Relaxed structures from a DFT study of atomic Sc adsorbed on Al/Sc-terminated Al3Sc(111) precovered with 13.8 Al per nm²

They can include metastable forms and reference structures, such as a clean host or a free molecule. Learned potentials proposed many of the starting structures, and made any amorphous part.

A slab (Al64Sc17), relaxed in rev-vdW-DF2 with the first 32 atoms held:
81
Lattice="11.5808 0 0 -5.7904 10.0292 0 0 0 25" pbc="T T F"
Sc 0 0 6
Al 2.895 0 6
Sc 5.79 0 6
Al 8.686 0 6
Al -1.448 2.507 6
Al 1.448 2.507 6
Al 4.343 2.507 6
Al 7.238 2.507 6
Sc -2.895 5.015 6
Al 0 5.015 6
Sc 2.895 5.015 6
Al 5.79 5.015 6
Al -4.343 7.522 6
Al -1.448 7.522 6
Al 1.448 7.522 6
Al 4.343 7.522 6
Al 1.448 0.836 8.364
Al 4.343 0.836 8.364
Al 7.238 0.836 8.364
Al 10.133 0.836 8.364
Sc 0 3.343 8.364
Al 2.895 3.343 8.364
Sc 5.79 3.343 8.364
Al 8.686 3.343 8.364
Al -1.448 5.85 8.364
Al 1.448 5.85 8.364
Al 4.343 5.85 8.364
Al 7.238 5.85 8.364
Sc -2.895 8.358 8.364
Al 0 8.358 8.364
Sc 2.895 8.358 8.364
Al 5.79 8.358 8.364
Al -0.006 1.686 10.749
Sc 2.89 1.67 10.734
Al 5.789 1.687 10.748
Al -1.446 4.171 10.73
Al 7.225 4.166 10.737
Al -2.9 6.711 10.746
Sc -0.014 6.682 10.738
Al 2.891 6.69 10.725
Sc 5.796 6.677 10.735
Al -4.348 9.203 10.735
Al -1.462 9.197 10.738
Al 1.444 9.201 10.736
Al 4.329 9.194 10.747
Sc 8.681 1.673 10.774
Al 1.434 4.172 10.762
Al 4.332 4.177 10.754
Sc -2.903 5.028 13.022
Sc -0.009 0.022 13.082
Sc 5.77 0.021 13.068
Sc 2.882 5.085 13.121
Al 1.334 7.537 13.065
Al 4.446 7.527 13.069
Al 2.884 0.007 13.166
Al 1.449 2.525 13.189
Al 4.317 2.526 13.171
Al 7.239 2.511 13.222
Al 10.123 2.521 13.211
Al -0.029 4.99 13.179
Al 5.807 4.985 13.186
Al -4.332 7.537 13.199
Al -1.465 7.539 13.213
Al 2.883 9.991 13.294
Al 2.898 7.561 15.155
Al 1.492 0.77 15.512
Al 4.322 0.829 15.522
Al 2.878 3.216 15.545
Al 8.69 3.39 15.532
Al -1.447 5.946 15.505
Al 7.266 5.944 15.533
Al 7.19 0.888 15.602
Al 1.234 5.532 15.636
Al 4.545 5.552 15.633
Al 10.145 0.84 15.664
Al 0.023 3.128 15.702
Al 5.874 3.228 15.715
Al 5.57 8.323 15.652
Al -2.807 8.36 15.705
Al 0.179 8.353 15.677
Sc 2.79 9.158 17.293

A slab (Al64Sc17), relaxed in rev-vdW-DF2 with the first 32 atoms held:
81
Lattice="11.5808 0 0 -5.7904 10.0292 0 0 0 25" pbc="T T F"
Sc 0 0 6
Al 2.895 0 6
Sc 5.79 0 6
Al 8.686 0 6
Al -1.448 2.507 6
Al 1.448 2.507 6
Al 4.343 2.507 6
Al 7.238 2.507 6
Sc -2.895 5.015 6
Al 0 5.015 6
Sc 2.895 5.015 6
Al 5.79 5.015 6
Al -4.343 7.522 6
Al -1.448 7.522 6
Al 1.448 7.522 6
Al 4.343 7.522 6
Al 1.448 0.836 8.364
Al 4.343 0.836 8.364
Al 7.238 0.836 8.364
Al 10.133 0.836 8.364
Sc 0 3.343 8.364
Al 2.895 3.343 8.364
Sc 5.79 3.343 8.364
Al 8.686 3.343 8.364
Al -1.448 5.85 8.364
Al 1.448 5.85 8.364
Al 4.343 5.85 8.364
Al 7.238 5.85 8.364
Sc -2.895 8.358 8.364
Al 0 8.358 8.364
Sc 2.895 8.358 8.364
Al 5.79 8.358 8.364
Al -0.005 1.688 10.727
Sc 2.894 1.677 10.748
Al -1.449 4.182 10.732
Al 1.429 4.176 10.733
Al 4.348 4.177 10.725
Al 7.222 4.17 10.738
Al -2.892 6.707 10.74
Al 2.887 6.711 10.738
Sc 5.787 6.692 10.737
Al -4.334 9.191 10.72
Al 4.323 9.186 10.727
Al 5.788 1.677 10.765
Sc 8.676 1.671 10.754
Sc -0.003 6.695 10.764
Al -1.449 9.196 10.769
Al 1.429 9.203 10.758
Sc 2.882 5.024 13.019
Sc 8.678 5.022 13.033
Sc 5.782 10.019 13.008
Sc 5.777 0.024 13.17
Al -1.44 2.514 13.16
Al 1.416 2.522 13.152
Al 4.327 2.53 13.209
Al 7.239 2.524 13.237
Al -0.009 5.012 13.185
Al 5.787 4.981 13.151
Al -1.449 7.529 13.248
Al 1.442 7.528 13.226
Al 4.343 7.507 13.178
Al 7.24 7.513 13.165
Al -2.926 10.013 13.16
Al 2.915 9.998 13.161
Al 4.051 0.805 15.517
Al 7.511 0.764 15.513
Al 10.208 0.834 15.502
Al 1.364 0.896 15.473
Al 2.791 3.333 15.497
Al 8.741 3.313 15.536
Al 4.408 5.733 15.489
Al 7.165 5.701 15.5
Al -1.437 5.831 15.546
Al 1.427 5.834 15.541
Al 5.797 8.242 15.507
Al 0.008 3.353 15.701
Al -2.952 8.199 15.657
Al 3.02 8.206 15.675
Al -0.023 8.28 15.678
Al 5.84 2.986 15.812
Sc 5.78 0.345 17.552

A slab (Al64Sc17), relaxed in rev-vdW-DF2 with the first 32 atoms held:
81
Lattice="11.5808 0 0 -5.7904 10.0292 0 0 0 25" pbc="T T F"
Sc 0 0 6
Al 2.895 0 6
Sc 5.79 0 6
Al 8.686 0 6
Al -1.448 2.507 6
Al 1.448 2.507 6
Al 4.343 2.507 6
Al 7.238 2.507 6
Sc -2.895 5.015 6
Al 0 5.015 6
Sc 2.895 5.015 6
Al 5.79 5.015 6
Al -4.343 7.522 6
Al -1.448 7.522 6
Al 1.448 7.522 6
Al 4.343 7.522 6
Al 1.448 0.836 8.364
Al 4.343 0.836 8.364
Al 7.238 0.836 8.364
Al 10.133 0.836 8.364
Sc 0 3.343 8.364
Al 2.895 3.343 8.364
Sc 5.79 3.343 8.364
Al 8.686 3.343 8.364
Al -1.448 5.85 8.364
Al 1.448 5.85 8.364
Al 4.343 5.85 8.364
Al 7.238 5.85 8.364
Sc -2.895 8.358 8.364
Al 0 8.358 8.364
Sc 2.895 8.358 8.364
Al 5.79 8.358 8.364
Al -0.007 1.687 10.744
Sc 2.892 1.676 10.735
Al 5.786 1.691 10.729
Sc 8.68 1.673 10.747
Al -1.448 4.181 10.742
Al 1.425 4.173 10.739
Al 4.342 4.179 10.719
Al 7.229 4.179 10.74
Al 2.887 6.703 10.737
Sc 5.782 6.685 10.742
Al -4.345 9.19 10.738
Al -1.467 9.184 10.74
Al 1.447 9.193 10.73
Al 4.322 9.186 10.742
Al -2.898 6.701 10.75
Sc -0.003 6.692 10.8
Sc 5.777 0.025 13.03
Sc 2.895 5.008 13.028
Sc 8.676 5.022 13.075
Sc 5.768 10.027 13.055
Al 2.878 0.004 13.164
Al 1.438 2.502 13.181
Al 4.344 2.514 13.154
Al 7.232 2.519 13.192
Al 10.119 2.503 13.175
Al -0.014 4.974 13.209
Al 5.787 5.012 13.168
Al -1.493 7.543 13.226
Al 1.468 7.542 13.236
Al 4.311 7.529 13.197
Al 7.215 7.525 13.177
Al 2.882 10.017 13.18
Al 1.46 0.841 15.53
Al 10.045 0.751 15.547
Al 4.303 0.903 15.512
Al 7.238 0.9 15.525
Al 2.908 3.259 15.501
Al 8.677 3.315 15.548
Al 1.516 5.653 15.482
Al 4.388 5.827 15.51
Al 7.19 5.874 15.541
Al 5.658 8.298 15.53
Al -0.118 8.517 15.461
Al -1.475 5.864 15.613
Al 0 3.212 15.699
Al 5.834 3.336 15.677
Al -2.985 8.364 15.692
Al 2.755 8.216 15.89
Sc 0.305 6.886 17.554

A slab (Al64Sc17), relaxed in rev-vdW-DF2 with the first 32 atoms held:
81
Lattice="11.5808 0 0 -5.7904 10.0292 0 0 0 25" pbc="T T F"
Sc 0 0 6
Al 2.895 0 6
Sc 5.79 0 6
Al 8.686 0 6
Al -1.448 2.507 6
Al 1.448 2.507 6
Al 4.343 2.507 6
Al 7.238 2.507 6
Sc -2.895 5.015 6
Al 0 5.015 6
Sc 2.895 5.015 6
Al 5.79 5.015 6
Al -4.343 7.522 6
Al -1.448 7.522 6
Al 1.448 7.522 6
Al 4.343 7.522 6
Al 1.448 0.836 8.364
Al 4.343 0.836 8.364
Al 7.238 0.836 8.364
Al 10.133 0.836 8.364
Sc 0 3.343 8.364
Al 2.895 3.343 8.364
Sc 5.79 3.343 8.364
Al 8.686 3.343 8.364
Al -1.448 5.85 8.364
Al 1.448 5.85 8.364
Al 4.343 5.85 8.364
Al 7.238 5.85 8.364
Sc -2.895 8.358 8.364
Al 0 8.358 8.364
Sc 2.895 8.358 8.364
Al 5.79 8.358 8.364
Al -0.008 1.689 10.737
Sc 2.887 1.671 10.741
Al -1.448 4.179 10.73
Al 1.427 4.171 10.742
Al 4.34 4.175 10.737
Al 7.219 4.17 10.741
Al -2.899 6.705 10.729
Sc -0.006 6.688 10.746
Al 2.888 6.702 10.744
Sc 5.787 6.691 10.735
Al -4.344 9.194 10.72
Al -1.457 9.194 10.74
Al 1.447 9.196 10.741
Al 4.321 9.188 10.739
Al 5.788 1.686 10.75
Sc 8.682 1.677 10.801
Sc -2.908 5.04 13.03
Sc 5.79 10.023 13.028
Sc 5.781 0.007 13.074
Sc 2.873 5.012 13.052
Al -1.426 2.527 13.238
Al 1.417 2.515 13.197
Al 4.321 2.511 13.177
Al 7.193 2.529 13.227
Al -0.012 5.003 13.18
Al 5.773 5.019 13.164
Al -4.342 7.528 13.154
Al -1.454 7.534 13.191
Al 1.435 7.517 13.175
Al 4.332 7.516 13.181
Al -2.898 10.026 13.167
Al 2.882 9.989 13.211
Al 10.207 0.641 15.484
Al 1.495 0.814 15.509
Al 4.295 0.86 15.54
Al 2.768 3.285 15.528
Al 8.572 3.506 15.464
Al 1.363 5.768 15.545
Al -1.446 5.915 15.525
Al 4.354 5.854 15.527
Al 7.197 5.917 15.513
Al -0.008 8.329 15.548
Al 5.802 8.273 15.501
Al 7.207 0.845 15.61
Al 5.706 3.349 15.694
Al 2.897 8.229 15.7
Al -2.851 8.351 15.678
Al -0.134 3.205 15.888
Sc 8.98 1.866 17.553

A slab (Al64Sc17), relaxed in rev-vdW-DF2 with the first 32 atoms held:
81
Lattice="11.5808 0 0 -5.7904 10.0292 0 0 0 25" pbc="T T F"
Sc 0 0 6
Al 2.895 0 6
Sc 5.79 0 6
Al 8.686 0 6
Al -1.448 2.507 6
Al 1.448 2.507 6
Al 4.343 2.507 6
Al 7.238 2.507 6
Sc -2.895 5.015 6
Al 0 5.015 6
Sc 2.895 5.015 6
Al 5.79 5.015 6
Al -4.343 7.522 6
Al -1.448 7.522 6
Al 1.448 7.522 6
Al 4.343 7.522 6
Al 1.448 0.836 8.364
Al 4.343 0.836 8.364
Al 7.238 0.836 8.364
Al 10.133 0.836 8.364
Sc 0 3.343 8.364
Al 2.895 3.343 8.364
Sc 5.79 3.343 8.364
Al 8.686 3.343 8.364
Al -1.448 5.85 8.364
Al 1.448 5.85 8.364
Al 4.343 5.85 8.364
Al 7.238 5.85 8.364
Sc -2.895 8.358 8.364
Al 0 8.358 8.364
Sc 2.895 8.358 8.364
Al 5.79 8.358 8.364
Al -0.002 1.69 10.739
Al 5.784 1.687 10.748
Sc 8.681 1.671 10.743
Al -1.444 4.177 10.736
Al 1.43 4.171 10.739
Al 4.343 4.177 10.732
Al 7.223 4.169 10.746
Al -2.895 6.704 10.746
Sc -0.001 6.69 10.743
Al 2.89 6.705 10.728
Sc 5.786 6.689 10.742
Al -4.341 9.194 10.732
Al -1.464 9.191 10.748
Al 1.438 9.199 10.729
Al 4.324 9.188 10.728
Sc 2.886 1.677 10.799
Sc 2.886 5.042 13.033
Sc 5.762 10.023 13.033
Sc 5.771 0.011 13.068
Sc 8.682 5.017 13.051
Al 8.667 0 13.172
Al -1.436 2.52 13.186
Al 1.412 2.528 13.247
Al 4.372 2.529 13.214
Al 7.241 2.512 13.192
Al -0.005 4.998 13.186
Al 5.79 5.023 13.17
Al -1.45 7.517 13.192
Al 1.439 7.538 13.172
Al 4.329 7.53 13.178
Al 7.231 7.518 13.17
Al -2.9 9.993 13.214
Al 1.352 0.67 15.461
Al 10.063 0.815 15.527
Al 7.263 0.872 15.531
Al 8.765 3.301 15.533
Al 2.99 3.509 15.461
Al -1.371 5.802 15.533
Al 1.431 5.921 15.527
Al 4.372 5.924 15.517
Al 7.231 5.854 15.549
Al -0.018 8.318 15.531
Al 5.741 8.296 15.517
Al 4.347 0.833 15.644
Al 5.929 3.344 15.685
Al -2.827 8.237 15.685
Al 2.898 8.356 15.682
Al 0.157 3.252 15.871
Sc 2.515 1.891 17.553
